Relaxed structures: P3221 SiO2(10-10) on Pnma GdAlO3(001)

3 cells of SiO2(10-10) on 2 of GdAlO3(001), with [0001] along [100]; the film is strained by +1.2% and −1.9% in the plane and +0.4% along its normal. The learned potential PET-MAD placed the film on the substrate, for up to three pairs of terminations. DFT then relaxed up to 6 Å on each side of the interface, with the rest of the substrate held and the rest of the film rigid, and the same atoms of each slab alone.

The interface (28 Al, 28 Gd, 174 O and 45 Si atoms), relaxed in r2SCAN+rVV10:
275
Lattice="5.2782 0 0 0 14.8054 0 0 0 53.76" pbc="T T F"
O 1.695 0.127 7.16
O 1.694 3.576 7.159
O 1.695 7.53 7.16
O 1.694 10.979 7.159
O 5.275 5.552 7.703
O 5.275 12.955 7.703
Gd 2.723 1.854 7.994
Gd 2.411 5.554 7.96
Gd 2.723 9.257 7.994
Gd 2.411 12.957 7.96
Al 0.14 3.751 8.129
Al 0.14 7.353 8.13
Al 0.14 11.154 8.129
Al 0.14 14.756 8.13
O 5.061 1.851 8.206
O 5.061 9.254 8.206
O 3.755 3.978 9.089
O 3.757 7.125 9.092
O 3.755 11.38 9.089
O 3.757 14.527 9.092
O 1.065 3.982 9.677
O 1.066 7.119 9.676
O 1.065 11.385 9.677
O 1.066 14.522 9.676
O 2.49 1.85 10.208
O 2.49 9.253 10.208
Al 2.64 0.002 10.636
Al 2.64 3.698 10.637
Gd 4.994 5.552 10.569
Al 2.64 7.405 10.636
Al 2.64 11.101 10.637
Gd 4.994 12.954 10.569
Gd 0.226 1.85 10.705
Gd 0.226 9.253 10.705
O 2.766 5.551 11.061
O 2.766 12.954 11.061
O 4.163 0.331 11.726
O 4.163 3.369 11.726
O 4.163 7.734 11.726
O 4.163 10.772 11.726
O 1.548 0.32 12.169
O 1.548 3.381 12.17
O 1.548 7.723 12.169
O 1.548 10.784 12.17
O 0.082 5.552 12.834
O 0.082 12.955 12.834
Al 0 0 13.231
Gd 2.854 1.851 13.181
Al 0 3.701 13.231
Al 0 7.403 13.231
Gd 2.854 9.253 13.181
Al 0 11.104 13.231
Gd 2.424 5.552 13.281
Gd 2.424 12.955 13.281
O 5.196 1.851 13.628
O 5.196 9.253 13.628
O 3.769 4.001 14.349
O 3.769 7.103 14.349
O 3.769 11.404 14.349
O 3.769 14.505 14.349
O 1.13 4.001 14.72
O 1.13 7.103 14.72
O 1.13 11.404 14.72
O 1.13 14.505 14.72
O 2.557 1.851 15.441
O 2.557 9.253 15.441
Al 2.639 0 15.838
Al 2.639 3.701 15.838
Gd 5.063 5.552 15.789
Al 2.639 7.403 15.838
Al 2.639 11.104 15.838
Gd 5.063 12.955 15.789
Gd 0.215 1.851 15.888
Gd 0.215 9.253 15.888
O 2.721 5.552 16.235
O 2.721 12.955 16.235
O 4.148 0.3 16.956
O 4.148 3.401 16.956
O 4.148 7.703 16.956
O 4.148 10.804 16.956
O 1.509 0.3 17.327
O 1.509 3.401 17.327
O 1.509 7.703 17.327
O 1.509 10.804 17.327
O 0.082 5.552 18.049
O 0.082 12.955 18.049
Al 0 0 18.445
Gd 2.854 1.851 18.396
Al 0 3.701 18.445
Al 0 7.403 18.445
Gd 2.854 9.253 18.396
Al 0 11.104 18.445
Gd 2.424 5.552 18.495
Gd 2.424 12.955 18.495
O 5.196 1.851 18.842
O 5.196 9.253 18.842
O 3.737 7.114 19.484
O 3.746 14.519 19.532
O 3.791 3.942 19.594
O 3.787 11.414 19.582
O 1.135 3.984 19.912
O 1.137 7.121 19.903
O 1.146 11.412 19.929
O 1.104 14.54 19.992
O 2.537 1.834 20.725
O 2.569 9.282 20.702
Al 2.615 3.721 21.046
Gd 5.089 5.597 21.015
Al 2.66 7.396 20.991
Al 2.645 11.119 21.049
Gd 5.075 12.931 21.016
Al 2.644 14.803 21.04
Gd 0.149 1.952 21.094
Gd 0.246 9.274 21.182
O 2.724 5.547 21.361
O 2.714 12.98 21.407
O 4.231 7.645 21.977
O 4.17 0.268 22.085
O 4.036 3.475 22.297
O 4.119 10.919 22.252
O 1.438 3.387 22.471
O 1.559 7.62 22.487
O 1.544 10.944 22.579
O 1.618 0.183 22.806
O 0.182 5.511 23.228
O 5.273 12.993 23.329
Al 5.212 0.053 23.533
Gd 2.793 1.957 23.608
Gd 2.481 5.614 23.63
Gd 2.915 9.119 23.554
Gd 2.617 12.804 23.634
Al 0.027 3.713 23.739
Al 0.015 7.375 23.685
O 0.058 9.231 23.796
Al 0.063 11.048 23.757
O 5.106 1.843 23.928
O 3.672 7.234 24.395
O 3.933 14.564 24.801
O 1.365 3.569 25.042
O 3.949 4.331 25.005
O 3.834 11.025 24.985
O 1.102 6.978 25.131
O 1.168 11.597 25.144
O 2.564 1.527 26.033
O 2.531 9.013 25.985
Si 3.259 0.055 26.225
O 2.082 13.744 26.169
Si 1.946 7.506 26.377
Si 3.489 10.274 26.405
Si 1.734 2.905 26.466
Si 3.713 4.954 26.497
Si 1.513 12.25 26.558
O 3.086 6.417 26.748
O 2.662 3.953 27.23
O 4.672 9.681 27.321
O 2.62 11.323 27.279
O 5.008 4.801 27.433
O 4.188 14.757 27.527
O 0.683 2.458 27.613
O 0.368 12.573 27.606
O 1.081 7.742 27.749
Si 5.217 8.642 28.448
Si 5.175 3.592 28.502
Si 4.912 13.681 28.515
O 3.974 2.714 29.125
O 4.052 7.718 29.11
O 3.824 12.755 29.205
O 0.549 14.437 29.611
O 0.51 4.421 29.733
O 0.531 9.539 29.663
O 2.818 0.68 30.3
O 2.794 5.64 30.262
O 2.842 10.533 30.312
Si 3.407 2.167 30.519
Si 3.426 7.117 30.481
Si 3.388 12.023 30.545
Si 1.653 4.622 30.822
Si 1.653 9.557 30.822
Si 1.653 14.493 30.822
O 2.247 3.142 31.049
O 2.247 8.077 31.049
O 2.247 13.012 31.049
O 4.59 2.117 31.61
O 4.59 7.052 31.61
O 4.59 11.987 31.61
O 1.072 0.235 32.221
O 1.072 5.17 32.221
O 1.072 10.105 32.221
Si 5.169 1.181 32.786
Si 5.169 6.117 32.786
Si 5.169 11.052 32.786
O 3.989 0.236 33.351
O 3.989 5.171 33.351
O 3.989 10.106 33.351
O 0.469 2.118 33.962
O 0.469 7.053 33.962
O 0.469 11.988 33.962
O 2.815 3.141 34.524
O 2.815 8.076 34.524
O 2.815 13.011 34.524
Si 3.407 4.622 34.749
Si 3.407 9.557 34.749
Si 3.407 14.492 34.749
Si 1.653 2.155 35.061
Si 1.653 7.09 35.061
Si 1.653 12.025 35.061
O 2.247 0.674 35.288
O 2.247 5.61 35.288
O 2.247 10.545 35.288
O 4.59 4.584 35.849
O 4.59 9.52 35.849
O 4.59 14.455 35.849
O 1.072 2.703 36.46
O 1.072 7.638 36.46
O 1.072 12.573 36.46
Si 5.169 3.649 37.025
Si 5.169 8.584 37.025
Si 5.169 13.519 37.025
O 3.989 2.703 37.59
O 3.989 7.638 37.59
O 3.989 12.574 37.59
O 0.469 4.585 38.201
O 0.469 9.521 38.201
O 0.469 14.456 38.201
O 2.815 0.673 38.763
O 2.815 5.608 38.763
O 2.815 10.544 38.763
Si 3.407 2.155 38.988
Si 3.407 7.09 38.988
Si 3.407 12.025 38.988
Si 1.653 4.622 39.3
Si 1.653 9.557 39.3
Si 1.653 14.493 39.3
O 2.247 3.142 39.526
O 2.247 8.077 39.526
O 2.247 13.012 39.526
O 4.59 2.117 40.088
O 4.59 7.052 40.088
O 4.59 11.987 40.088
O 1.071 0.232 40.701
O 1.071 5.167 40.701
O 1.071 10.102 40.701
Si 5.175 1.186 41.261
Si 5.175 6.121 41.261
Si 5.175 11.056 41.261
O 3.989 0.256 41.85
O 3.989 5.191 41.85
O 3.989 10.126 41.85
O 0.48 2.13 42.431
O 0.48 7.065 42.431
O 0.48 12 42.431
O 2.803 3.18 43.063
O 2.803 8.115 43.063
O 2.803 13.051 43.063
Si 3.409 4.663 43.254
Si 3.409 9.598 43.254
Si 3.409 14.533 43.254
Si 1.636 2.18 43.556
Si 1.636 7.115 43.556
Si 1.636 12.05 43.556
O 2.262 0.718 43.799
O 2.262 5.654 43.799
O 2.262 10.589 43.799
O 4.621 4.579 44.335
O 4.621 9.514 44.335
O 4.621 14.45 44.335
O 0.995 2.683 44.952
O 0.995 7.618 44.952
O 0.995 12.553 44.952
Si 4.96 3.454 45.449
Si 4.96 8.389 45.449
Si 4.96 13.324 45.449
O 4.13 3.114 46.659
O 4.13 8.049 46.659
O 4.13 12.984 46.659

The strained slab of P3221 SiO2(10-10) alone (90 O and 45 Si atoms), relaxed in r2SCAN+rVV10:
135
Lattice="5.2782 0 0 0 14.8054 0 0 0 35.84" pbc="T T F"
O 0.908 12.368 7.168
O 1.853 3.632 7.625
O 5.112 8.778 7.806
O 2.539 8.663 7.947
O 3.06 13.974 7.867
O 4.953 1.635 8.072
Si 2.073 12.577 8.134
O 3.196 11.251 8.16
Si 3.74 9.733 8.341
Si 1.09 2.354 8.415
O 1.448 6.256 8.397
Si 1.158 8.014 8.439
Si 3.689 0.459 8.58
Si 2.01 4.795 8.786
O 2.35 1.448 8.871
O 0.711 3.701 9.603
O 3.439 4.723 9.665
O 1.34 12.926 9.747
O 4.486 14.721 9.84
O 4.072 9.715 9.927
O 0.988 8.124 10.043
Si 4.683 4.086 10.646
Si 0.065 13.532 10.552
Si 4.989 8.761 10.802
O 4.017 2.754 11.231
O 4.043 7.523 11.246
O 4.223 12.508 11.204
O 0.354 4.75 11.821
O 0.522 14.45 11.83
O 0.322 9.572 12.029
O 2.813 0.72 12.399
O 2.811 5.616 12.387
O 2.775 10.6 12.371
Si 3.414 2.172 12.631
Si 3.397 7.113 12.645
Si 3.448 12.077 12.566
Si 1.649 4.655 12.935
Si 1.649 9.59 12.935
Si 1.649 14.525 12.935
O 2.243 3.174 13.162
O 2.243 8.109 13.162
O 2.243 13.045 13.162
O 4.586 2.149 13.724
O 4.586 7.084 13.724
O 4.586 12.02 13.724
O 1.068 0.267 14.335
O 1.068 5.202 14.335
O 1.068 10.138 14.335
Si 5.165 1.214 14.899
Si 5.165 6.149 14.899
Si 5.165 11.084 14.899
O 3.985 0.268 15.465
O 3.985 5.203 15.465
O 3.985 10.138 15.465
O 0.465 2.15 16.076
O 0.465 7.085 16.076
O 0.465 12.02 16.076
O 2.811 3.173 16.637
O 2.811 8.108 16.637
O 2.811 13.043 16.637
Si 3.403 4.654 16.863
Si 3.403 9.59 16.863
Si 3.403 14.525 16.863
Si 1.649 2.187 17.174
Si 1.649 7.122 17.174
Si 1.649 12.057 17.174
O 2.243 0.707 17.401
O 2.243 5.642 17.401
O 2.243 10.577 17.401
O 4.586 4.617 17.963
O 4.586 9.552 17.963
O 4.586 14.487 17.963
O 1.068 2.735 18.573
O 1.068 7.67 18.573
O 1.068 12.605 18.573
Si 5.165 3.681 19.138
Si 5.165 8.616 19.138
Si 5.165 13.552 19.138
O 3.985 2.736 19.704
O 3.985 7.671 19.704
O 3.985 12.606 19.704
O 0.465 4.618 20.315
O 0.465 9.553 20.315
O 0.465 14.488 20.315
O 2.811 0.706 20.876
O 2.811 5.641 20.876
O 2.811 10.576 20.876
Si 3.403 2.187 21.102
Si 3.403 7.122 21.102
Si 3.403 12.057 21.102
Si 1.649 4.655 21.413
Si 1.649 9.59 21.413
Si 1.649 14.525 21.413
O 2.243 3.174 21.64
O 2.243 8.109 21.64
O 2.243 13.045 21.64
O 4.586 2.149 22.202
O 4.586 7.084 22.202
O 4.586 12.02 22.202
O 1.067 0.264 22.815
O 1.067 5.199 22.815
O 1.067 10.134 22.815
Si 5.17 1.218 23.375
Si 5.17 6.153 23.375
Si 5.17 11.088 23.375
O 3.985 0.288 23.963
O 3.985 5.223 23.963
O 3.985 10.158 23.963
O 0.476 2.162 24.544
O 0.476 7.097 24.544
O 0.476 12.032 24.544
O 2.799 3.213 25.177
O 2.799 8.148 25.177
O 2.799 13.083 25.177
Si 3.404 4.696 25.368
Si 3.404 9.631 25.368
Si 3.404 14.566 25.368
Si 1.632 2.212 25.67
Si 1.632 7.147 25.67
Si 1.632 12.083 25.67
O 2.258 0.751 25.912
O 2.258 5.686 25.912
O 2.258 10.621 25.912
O 4.617 4.612 26.449
O 4.617 9.547 26.449
O 4.617 14.482 26.449
O 0.991 2.715 27.065
O 0.991 7.65 27.065
O 0.991 12.586 27.065
Si 4.956 3.486 27.563
Si 4.956 8.421 27.563
Si 4.956 13.357 27.563
O 4.126 3.146 28.773
O 4.126 8.081 28.773
O 4.126 13.016 28.773

The interface (28 Al, 28 Gd, 174 O and 45 Si atoms), relaxed in r2SCAN+rVV10:
275
Lattice="5.2782 0 0 0 14.8054 0 0 0 53.76" pbc="T T F"
O 3.378 0.113 7.062
O 1.691 3.63 7.133
O 3.378 7.516 7.062
O 1.691 11.032 7.133
O 0.135 5.649 7.651
O 0.135 13.052 7.651
Gd 2.731 1.985 8.03
Gd 2.456 5.678 7.97
Gd 2.731 9.388 8.03
Gd 2.456 13.081 7.97
Al 0.186 3.82 8.123
Al 4.938 7.352 8.092
Al 0.186 11.223 8.123
Al 4.938 14.755 8.092
O 5.171 1.842 8.256
O 5.171 9.245 8.256
O 3.771 4.01 9.01
O 3.771 11.412 9.01
O 3.861 6.978 9.446
O 1.198 7.168 9.438
O 3.861 14.381 9.446
O 1.198 14.57 9.438
O 1.074 3.962 9.703
O 1.074 11.365 9.703
O 2.558 1.867 10.258
O 2.558 9.27 10.258
Gd 0.225 1.841 10.701
Al 2.645 3.71 10.693
Gd 5.085 5.562 10.652
Al 2.641 7.399 10.701
Gd 0.225 9.244 10.701
Al 2.645 11.112 10.693
Gd 5.085 12.965 10.652
Al 2.641 14.802 10.701
O 2.719 5.529 11.144
O 2.719 12.931 11.144
O 4.194 3.397 11.74
O 4.194 10.8 11.74
O 4.126 0.362 11.853
O 4.126 7.765 11.853
O 1.488 0.312 12.145
O 1.488 7.715 12.145
O 1.554 3.372 12.221
O 1.554 10.774 12.221
O 0.082 5.552 12.889
O 0.082 12.955 12.889
Gd 2.854 1.851 13.237
Gd 2.854 9.253 13.237
Al 0 0 13.286
Al 0 3.701 13.286
Gd 2.424 5.552 13.336
Al 0 7.403 13.286
Al 0 11.104 13.286
Gd 2.424 12.955 13.336
O 5.196 1.851 13.683
O 5.196 9.253 13.683
O 3.769 4.001 14.404
O 3.769 7.103 14.404
O 3.769 11.404 14.404
O 3.769 14.505 14.404
O 1.13 4.001 14.776
O 1.13 7.103 14.776
O 1.13 11.404 14.776
O 1.13 14.505 14.776
O 2.557 1.851 15.497
O 2.557 9.253 15.497
Gd 5.063 5.552 15.844
Gd 5.063 12.955 15.844
Al 2.639 0 15.894
Gd 0.215 1.851 15.943
Al 2.639 3.701 15.894
Al 2.639 7.403 15.894
Gd 0.215 9.253 15.943
Al 2.639 11.104 15.894
O 2.721 5.552 16.291
O 2.721 12.955 16.291
O 4.148 0.3 17.012
O 4.148 3.401 17.012
O 4.148 7.703 17.012
O 4.148 10.804 17.012
O 1.509 0.3 17.383
O 1.509 3.401 17.383
O 1.509 7.703 17.383
O 1.509 10.804 17.383
O 0.082 5.552 18.104
O 0.082 12.955 18.104
Al 0 0 18.501
Gd 2.854 1.851 18.451
Al 0 3.701 18.501
Al 0 7.403 18.501
Gd 2.854 9.253 18.451
Al 0 11.104 18.501
Gd 2.424 5.552 18.55
Gd 2.424 12.955 18.55
O 5.196 1.851 18.898
O 5.196 9.253 18.898
O 3.73 11.355 19.523
O 3.714 14.589 19.547
O 3.73 3.897 19.593
O 3.834 7.151 19.696
O 1.175 7.051 19.939
O 1.136 11.371 19.929
O 1.094 14.57 20.031
O 1.095 4.014 20.065
O 2.49 9.204 20.819
O 2.474 1.888 20.935
Al 2.634 11.096 21.02
Gd 5.06 12.897 20.984
Al 2.664 3.764 21.109
Al 2.62 7.358 21.104
Al 2.618 14.779 21.088
Gd 0.136 1.931 21.169
Gd 0.157 9.169 21.218
Gd 5.203 5.613 21.309
O 2.75 12.959 21.314
O 2.851 5.55 21.431
O 4.198 10.833 22.022
O 4.132 0.228 22.093
O 4.136 3.538 22.299
O 1.328 7.28 22.485
O 3.951 7.627 22.516
O 1.575 11.063 22.506
O 1.632 0.113 22.814
O 1.549 3.722 22.768
O 5.154 12.979 23.205
Al 5.224 14.765 23.521
Gd 2.843 1.906 23.584
Al 0.006 11.122 23.641
Gd 2.684 12.777 23.597
O 5.143 1.762 23.676
Gd 2.704 5.644 23.702
O 0.393 9.309 23.653
Gd 2.683 9.347 23.663
O 5.082 5.576 23.776
Al 0.067 3.58 23.919
Al 0.062 7.542 23.915
O 3.722 11.079 24.504
O 1.091 11.704 24.994
O 4.102 14.53 24.966
O 3.887 3.648 25.061
O 1.496 7.286 25.089
O 4.075 8.103 25.225
O 1.28 2.964 25.266
O 2.034 0.51 26.048
O 2.372 5.259 26.228
O 2.356 9.88 26.306
Si 1.853 11.45 26.36
Si 3.314 14.297 26.353
Si 1.534 2.008 26.523
O 2.842 12.76 26.453
Si 3.393 4.019 26.561
Si 1.791 6.745 26.586
Si 3.578 8.814 26.596
O 2.767 2.719 27.293
O 2.89 7.588 27.411
O 4.575 9.614 27.532
O 0.352 1.766 27.558
O 0.522 6.661 27.55
O 4.404 4.55 27.669
O 0.942 11.603 27.702
O 4.035 14.588 27.764
Si 5.155 0.615 28.576
Si 5.271 5.539 28.572
Si 0.122 10.518 28.564
O 1.146 4.59 29.186
O 1.135 9.459 29.217
O 1.028 14.426 29.153
O 4.522 11.262 29.709
O 4.576 1.433 29.822
O 4.534 6.325 29.76
O 2.224 2.466 30.358
O 2.218 7.387 30.382
O 2.239 12.359 30.354
Si 1.645 3.955 30.582
Si 1.652 8.875 30.601
Si 1.624 13.841 30.555
Si 3.395 1.479 30.89
Si 3.395 6.414 30.89
Si 3.395 11.349 30.89
O 2.8 4.934 31.116
O 2.8 9.869 31.116
O 2.8 14.804 31.116
O 0.458 3.909 31.678
O 0.458 8.844 31.678
O 0.458 13.779 31.678
O 3.976 2.027 32.289
O 3.976 6.962 32.289
O 3.976 11.897 32.289
Si 5.157 2.973 32.853
Si 5.157 7.908 32.853
Si 5.157 12.843 32.853
O 1.059 2.027 33.419
O 1.059 6.963 33.419
O 1.059 11.898 33.419
O 4.579 3.909 34.03
O 4.579 8.844 34.03
O 4.579 13.78 34.03
O 2.232 4.933 34.592
O 2.232 9.868 34.592
O 2.232 14.803 34.592
Si 1.64 1.479 34.817
Si 1.64 6.414 34.817
Si 1.64 11.349 34.817
Si 3.395 3.946 35.129
Si 3.395 8.882 35.129
Si 3.395 13.817 35.129
O 2.8 2.466 35.355
O 2.8 7.401 35.355
O 2.8 12.336 35.355
O 0.458 1.441 35.917
O 0.458 6.376 35.917
O 0.458 11.311 35.917
O 3.976 4.494 36.528
O 3.976 9.429 36.528
O 3.976 14.364 36.528
Si 5.157 0.505 37.092
Si 5.157 5.441 37.092
Si 5.157 10.376 37.092
O 1.059 4.495 37.658
O 1.059 9.43 37.658
O 1.059 14.365 37.658
O 4.579 1.442 38.269
O 4.579 6.377 38.269
O 4.579 11.312 38.269
O 2.232 2.465 38.831
O 2.232 7.4 38.831
O 2.232 12.335 38.831
Si 1.64 3.946 39.056
Si 1.64 8.881 39.056
Si 1.64 13.816 39.056
Si 3.395 1.479 39.367
Si 3.395 6.414 39.367
Si 3.395 11.349 39.367
O 2.8 4.934 39.594
O 2.8 9.869 39.594
O 2.8 14.804 39.594
O 0.458 3.909 40.156
O 0.458 8.844 40.156
O 0.458 13.779 40.156
O 3.977 2.023 40.769
O 3.977 6.959 40.769
O 3.977 11.894 40.769
Si 5.151 2.977 41.329
Si 5.151 7.913 41.329
Si 5.151 12.848 41.329
O 1.059 2.047 41.917
O 1.059 6.982 41.917
O 1.059 11.918 41.917
O 4.568 3.921 42.499
O 4.568 8.857 42.499
O 4.568 13.792 42.499
O 2.244 0.037 43.131
O 2.244 4.972 43.131
O 2.244 9.907 43.131
Si 1.639 1.52 43.322
Si 1.639 6.455 43.322
Si 1.639 11.39 43.322
Si 3.412 3.972 43.624
Si 3.412 8.907 43.624
Si 3.412 13.842 43.624
O 2.785 2.51 43.867
O 2.785 7.445 43.867
O 2.785 12.38 43.867
O 0.427 1.436 44.403
O 0.427 6.371 44.403
O 0.427 11.306 44.403
O 4.053 4.475 45.019
O 4.053 9.41 45.019
O 4.053 14.345 45.019
Si 0.088 0.31 45.517
Si 0.088 5.246 45.517
Si 0.088 10.181 45.517
O 0.917 4.905 46.727
O 0.917 9.84 46.727
O 0.917 14.775 46.727

The interface (28 Al, 28 Gd, 174 O and 45 Si atoms), relaxed in r2SCAN+rVV10:
275
Lattice="5.2782 0 0 0 14.8054 0 0 0 51.84" pbc="T T F"
O 1.695 0.127 6.523
O 1.694 3.576 6.522
O 1.695 7.53 6.523
O 1.694 10.979 6.522
O 5.275 5.552 7.065
O 5.275 12.955 7.065
Gd 2.411 5.554 7.323
Gd 2.411 12.957 7.323
Gd 2.723 1.854 7.357
Gd 2.723 9.257 7.357
Al 0.14 3.751 7.492
Al 0.14 7.353 7.493
Al 0.14 11.154 7.492
Al 0.14 14.756 7.493
O 5.061 1.851 7.568
O 5.061 9.254 7.568
O 3.755 3.978 8.452
O 3.757 7.125 8.454
O 3.755 11.38 8.452
O 3.757 14.527 8.454
O 1.065 3.982 9.04
O 1.066 7.119 9.039
O 1.065 11.385 9.04
O 1.066 14.522 9.039
O 2.49 1.85 9.571
O 2.49 9.253 9.571
Gd 4.994 5.552 9.931
Gd 4.994 12.954 9.931
Al 2.64 0.002 9.999
Al 2.64 3.698 9.999
Al 2.64 7.405 9.999
Al 2.64 11.101 9.999
Gd 0.226 1.85 10.067
Gd 0.226 9.253 10.067
O 2.766 5.551 10.424
O 2.766 12.954 10.424
O 4.163 0.331 11.089
O 4.163 3.369 11.088
O 4.163 7.734 11.089
O 4.163 10.772 11.088
O 1.548 0.32 11.532
O 1.548 3.381 11.532
O 1.548 7.723 11.532
O 1.548 10.784 11.532
O 0.082 5.552 12.197
O 0.082 12.955 12.197
Gd 2.854 1.851 12.544
Gd 2.854 9.253 12.544
Al 0 0 12.594
Al 0 3.701 12.594
Gd 2.424 5.552 12.643
Al 0 7.403 12.594
Al 0 11.104 12.594
Gd 2.424 12.955 12.643
O 5.196 1.851 12.991
O 5.196 9.253 12.991
O 3.769 4.001 13.712
O 3.769 7.103 13.712
O 3.769 11.404 13.712
O 3.769 14.505 13.712
O 1.13 4.001 14.083
O 1.13 7.103 14.083
O 1.13 11.404 14.083
O 1.13 14.505 14.083
O 2.557 1.851 14.804
O 2.557 9.253 14.804
Al 2.639 0 15.201
Al 2.639 3.701 15.201
Gd 5.063 5.552 15.151
Al 2.639 7.403 15.201
Al 2.639 11.104 15.201
Gd 5.063 12.955 15.151
Gd 0.215 1.851 15.25
Gd 0.215 9.253 15.25
O 2.721 5.552 15.598
O 2.721 12.955 15.598
O 4.148 0.3 16.319
O 4.148 3.401 16.319
O 4.148 7.703 16.319
O 4.148 10.804 16.319
O 1.509 0.3 16.69
O 1.509 3.401 16.69
O 1.509 7.703 16.69
O 1.509 10.804 16.69
O 0.082 5.552 17.411
O 0.082 12.955 17.411
Al 0 0 17.808
Gd 2.854 1.851 17.758
Al 0 3.701 17.808
Al 0 7.403 17.808
Gd 2.854 9.253 17.758
Al 0 11.104 17.808
Gd 2.424 5.552 17.858
Gd 2.424 12.955 17.858
O 5.196 1.851 18.205
O 5.196 9.253 18.205
O 3.772 4.02 18.935
O 3.758 7.091 18.905
O 3.749 11.417 18.904
O 3.767 14.491 18.931
O 1.153 3.995 19.308
O 1.151 7.098 19.313
O 1.124 11.395 19.314
O 1.121 14.521 19.339
O 2.59 1.841 20.005
O 2.544 9.254 19.989
Gd 5.045 5.556 20.293
Gd 5.028 12.926 20.337
Al 2.657 0.009 20.439
Al 2.667 3.714 20.449
Gd 0.256 9.26 20.427
Gd 0.246 1.833 20.475
Al 2.678 7.436 20.464
Al 2.618 11.072 20.461
O 2.689 12.945 20.847
O 2.75 5.58 20.948
O 4.296 7.644 21.397
O 4.166 10.781 21.397
O 4.169 0.245 21.538
O 4.186 3.432 21.524
O 1.606 3.31 21.895
O 1.598 0.338 22.013
O 1.598 7.819 21.99
O 1.446 10.788 22.031
O 0.292 5.53 22.533
O 0.021 12.922 22.636
Al 0.03 7.274 22.822
Al 0.125 3.687 22.871
Al 4.979 11.144 22.921
Al 0.025 0.055 22.975
Gd 2.435 13.023 23.102
Gd 2.885 1.935 23.187
O 5.154 1.877 23.297
Gd 2.516 5.744 23.292
Gd 2.456 9.341 23.582
O 0.028 9.539 23.782
O 3.453 11.302 23.912
O 3.929 7.499 23.991
O 4.061 4.258 24.209
O 3.835 14.661 24.305
O 1.252 3.831 24.442
O 1.066 7.353 24.46
O 1.002 14.227 24.518
Si 5.251 8.444 25.076
Si 5.196 4.003 25.373
Si 4.939 14.184 25.436
O 1.116 9.413 25.965
O 4.554 2.738 26.147
O 4.401 12.809 26.114
O 4.149 8.395 26.281
O 0.313 5.092 26.521
O 0.087 0.259 26.738
O 2.587 1.225 26.902
O 2.644 6.277 26.93
O 2.798 10.996 27.065
Si 3.479 2.507 27.324
Si 3.405 12.454 27.343
Si 1.667 9.898 27.42
O 2.179 13.514 27.441
Si 1.513 0.174 27.507
O 2.445 3.738 27.472
Si 1.64 5.131 27.476
Si 3.414 7.602 27.47
O 2.334 8.601 28.135
O 0.674 10.545 28.521
O 4.527 7.214 28.555
O 4.324 2.325 28.677
O 4.213 12.45 28.748
O 1.123 0.575 29.019
O 1.129 5.424 28.979
Si 5.182 6.249 29.648
Si 5.025 11.334 29.593
Si 5.128 1.342 29.665
O 4.053 0.286 30.221
O 4.056 5.242 30.218
O 4.018 10.235 30.226
O 0.498 2.222 30.829
O 0.498 7.157 30.829
O 0.498 12.092 30.829
O 2.845 3.245 31.391
O 2.845 8.18 31.391
O 2.845 13.116 31.391
Si 3.437 4.727 31.617
Si 3.437 9.662 31.617
Si 3.437 14.597 31.617
Si 1.683 2.259 31.928
Si 1.683 7.194 31.928
Si 1.683 12.13 31.928
O 2.277 0.779 32.155
O 2.277 5.714 32.155
O 2.277 10.649 32.155
O 4.619 4.689 32.716
O 4.619 9.624 32.716
O 4.619 14.559 32.716
O 1.101 2.807 33.327
O 1.101 7.742 33.327
O 1.101 12.677 33.327
Si 5.199 3.753 33.892
Si 5.199 8.688 33.892
Si 5.199 13.624 33.892
O 4.018 2.808 34.457
O 4.018 7.743 34.457
O 4.018 12.678 34.457
O 0.498 4.69 35.068
O 0.498 9.625 35.068
O 0.498 14.56 35.068
O 2.845 0.778 35.63
O 2.845 5.713 35.63
O 2.845 10.648 35.63
Si 3.437 2.259 35.855
Si 3.437 7.194 35.855
Si 3.437 12.129 35.855
Si 1.683 4.727 36.167
Si 1.683 9.662 36.167
Si 1.683 14.597 36.167
O 2.277 3.247 36.394
O 2.277 8.182 36.394
O 2.277 13.117 36.394
O 4.619 2.221 36.955
O 4.619 7.157 36.955
O 4.619 12.092 36.955
O 1.101 0.34 37.566
O 1.101 5.275 37.566
O 1.101 10.21 37.566
Si 5.199 1.286 38.13
Si 5.199 6.221 38.13
Si 5.199 11.156 38.13
O 4.018 0.34 38.696
O 4.018 5.275 38.696
O 4.018 10.21 38.696
O 0.498 2.222 39.307
O 0.498 7.157 39.307
O 0.498 12.092 39.307
O 2.845 3.245 39.869
O 2.845 8.18 39.869
O 2.845 13.116 39.869
Si 3.437 4.727 40.094
Si 3.437 9.662 40.094
Si 3.437 14.597 40.094
Si 1.674 2.255 40.407
Si 1.674 7.19 40.407
Si 1.674 12.126 40.407
O 2.286 0.781 40.652
O 2.286 5.716 40.652
O 2.286 10.651 40.652
O 4.662 4.726 41.159
O 4.662 9.661 41.159
O 4.662 14.596 41.159
O 1.024 2.755 41.794
O 1.024 7.69 41.794
O 1.024 12.625 41.794
Si 5.21 3.795 42.359
Si 5.21 8.73 42.359
Si 5.21 13.665 42.359
O 3.924 3.148 43.059
O 3.924 8.083 43.059
O 3.924 13.018 43.059
O 0.718 4.727 43.447
O 0.718 9.662 43.447
O 0.718 14.597 43.447
Si 1.91 0.065 44.426
O 2.484 1.498 44.352
Si 1.91 5 44.426
O 2.484 6.433 44.352
Si 1.91 9.935 44.426
O 2.484 11.368 44.352
Si 3.683 2.619 44.627
Si 3.683 7.554 44.627
Si 3.683 12.489 44.627
O 2.696 3.888 45.201
O 2.696 8.823 45.201
O 2.696 13.758 45.201
O 4.94 2.171 45.38
O 4.94 7.106 45.38
O 4.94 12.041 45.38
